Relaxed structures: Fm-3m Pt(111) on Pm-3m NbRh3(111)

4 cells of Pt(111) on 1 of NbRh3(111), with [01-1] along [10-1]; the film is strained by −1.9% and −1.9% in the plane and +2.8% along its normal. The learned potential PET-MAD placed the film on the substrate, for up to three pairs of terminations. DFT then relaxed up to 6 Å on each side of the interface, with the rest of the substrate held and the rest of the film rigid, and the same atoms of each slab alone.

The interface (Nb6Pt24Rh18), relaxed in r2SCAN+rVV10:
48
Lattice="5.4584 0 0 -2.7292 4.7271 0 0 0 38.4" pbc="T T F"
Rh 0.001 1.598 6.718
Rh -1.35 3.929 6.716
Rh 1.344 3.933 6.715
Nb 2.73 1.577 6.816
Nb -0.005 3.155 8.819
Rh 1.36 0.788 8.923
Rh 4.095 0.787 8.923
Rh 2.728 3.155 8.923
Nb 0 0 11.142
Rh 2.729 0 11.142
Rh -1.365 2.364 11.142
Rh 1.365 2.364 11.142
Nb 2.736 1.573 13.322
Rh 0.002 1.576 13.358
Rh -1.359 3.937 13.36
Rh 1.366 3.938 13.358
Rh 1.366 0.785 15.574
Rh 4.107 0.782 15.573
Nb 0.009 3.148 15.635
Rh 2.734 3.154 15.574
Rh 2.745 0.013 17.766
Rh 1.394 2.349 17.772
Rh 4.093 2.347 17.766
Nb -2.708 4.718 17.771
Pt 1.376 0.78 20.024
Pt 4.116 0.779 20.022
Pt 0.015 3.147 20.036
Pt 2.745 3.151 20.023
Pt 0.011 1.577 22.364
Pt 2.741 1.575 22.404
Pt -1.353 3.939 22.367
Pt 1.374 3.939 22.364
Pt 2.709 0.018 24.71
Pt 5.438 0.02 24.692
Pt 1.344 2.384 24.709
Pt 4.076 2.385 24.71
Pt 1.3 0.835 27.021
Pt 4.029 0.835 27.021
Pt -0.065 3.198 27.021
Pt 2.664 3.198 27.021
Pt -0.063 1.622 29.338
Pt 2.666 1.622 29.338
Pt -1.428 3.986 29.338
Pt 1.301 3.986 29.338
Pt 2.662 0.047 31.696
Pt 5.392 0.047 31.696
Pt 1.298 2.41 31.696
Pt 4.027 2.41 31.696

The strained slab of Fm-3m Pt(111) alone (Pt24), relaxed in r2SCAN+rVV10:
24
Lattice="5.4584 0 0 -2.7292 4.7271 0 0 0 25.6" pbc="T T F"
Pt 1.603 0.682 6.988
Pt 4.332 0.682 6.988
Pt 0.238 3.046 6.988
Pt 2.967 3.046 6.988
Pt 0.19 1.503 9.33
Pt 2.919 1.503 9.33
Pt -1.175 3.867 9.33
Pt 1.554 3.867 9.33
Pt -1.277 2.353 11.648
Pt 1.452 2.353 11.648
Pt -2.642 4.717 11.648
Pt 0.088 4.717 11.648
Pt 1.415 0.801 13.954
Pt 4.145 0.801 13.954
Pt 0.051 3.165 13.954
Pt 2.78 3.165 13.954
Pt 0.052 1.588 16.271
Pt 2.781 1.588 16.271
Pt -1.313 3.952 16.271
Pt 1.417 3.952 16.271
Pt 0.049 0.013 18.629
Pt 2.778 0.013 18.629
Pt -1.316 2.377 18.629
Pt 1.413 2.377 18.629
